Relaxed crystal structures

TeSe5 (C2), relaxed in rev-vdW-DF2:
{"group": "C2", "cell": {"a": 7.234, "b": 4.139, "c": 10.611, "beta": 90.65}, "sites": [["Te", "2a", 0, 0, 0], ["Se", "2b", 0, 0.9452, 0.5], ["Se", "4c", 0.122, 0.5811, 0.3396], ["Se", "4c", 0.125, 0.5896, 0.8244]]}

Mo2TeSe3 (P3m1), relaxed in rev-vdW-DF2:
{"group": "P3m1", "cell": {"a": 3.36, "c": 13.283}, "sites": [["Mo", "1a", 0, 0, 0], ["Mo", "1b", "1/3", "2/3", 0.4846], ["Te", "1a", 0, 0, 0.6274], ["Se", "1a", 0, 0, 0.361], ["Se", "1b", "1/3", "2/3", 0.1249], ["Se", "1b", "1/3", "2/3", 0.8753]]}

TeSe (P1), relaxed in rev-vdW-DF2:
{"group": "P1", "cell": {"a": 4.201, "b": 4.245, "c": 11.173, "alpha": 89.13, "beta": 89.66, "gamma": 60.76}, "sites": [["Te", "1a", 0, 0, 0], ["Te", "1a", 0.0074, 0.9863, 0.5159], ["Te", "1a", 0.7179, 0.7053, 0.3366], ["Se", "1a", 0.4676, 0.2365, 0.1657], ["Se", "1a", 0.4707, 0.2417, 0.6817], ["Se", "1a", 0.7139, 0.7531, 0.8373]]}

TeSe2 (C2), relaxed in rev-vdW-DF2:
{"group": "C2", "cell": {"a": 7.322, "b": 4.133, "c": 5.448, "beta": 91.28}, "sites": [["Te", "2a", 0, 0, 0], ["Se", "4c", 0.1245, 0.5864, 0.6625]]}

Te3Se (C2/m), relaxed in rev-vdW-DF2:
{"group": "C2/m", "cell": {"a": 7.561, "b": 4.428, "c": 7.624, "beta": 111.45}, "sites": [["Te", "2a", 0, 0, 0], ["Te", "4i", 0.235, 0, 0.7367], ["Se", "2d", 0, 0.5, 0.5]]}
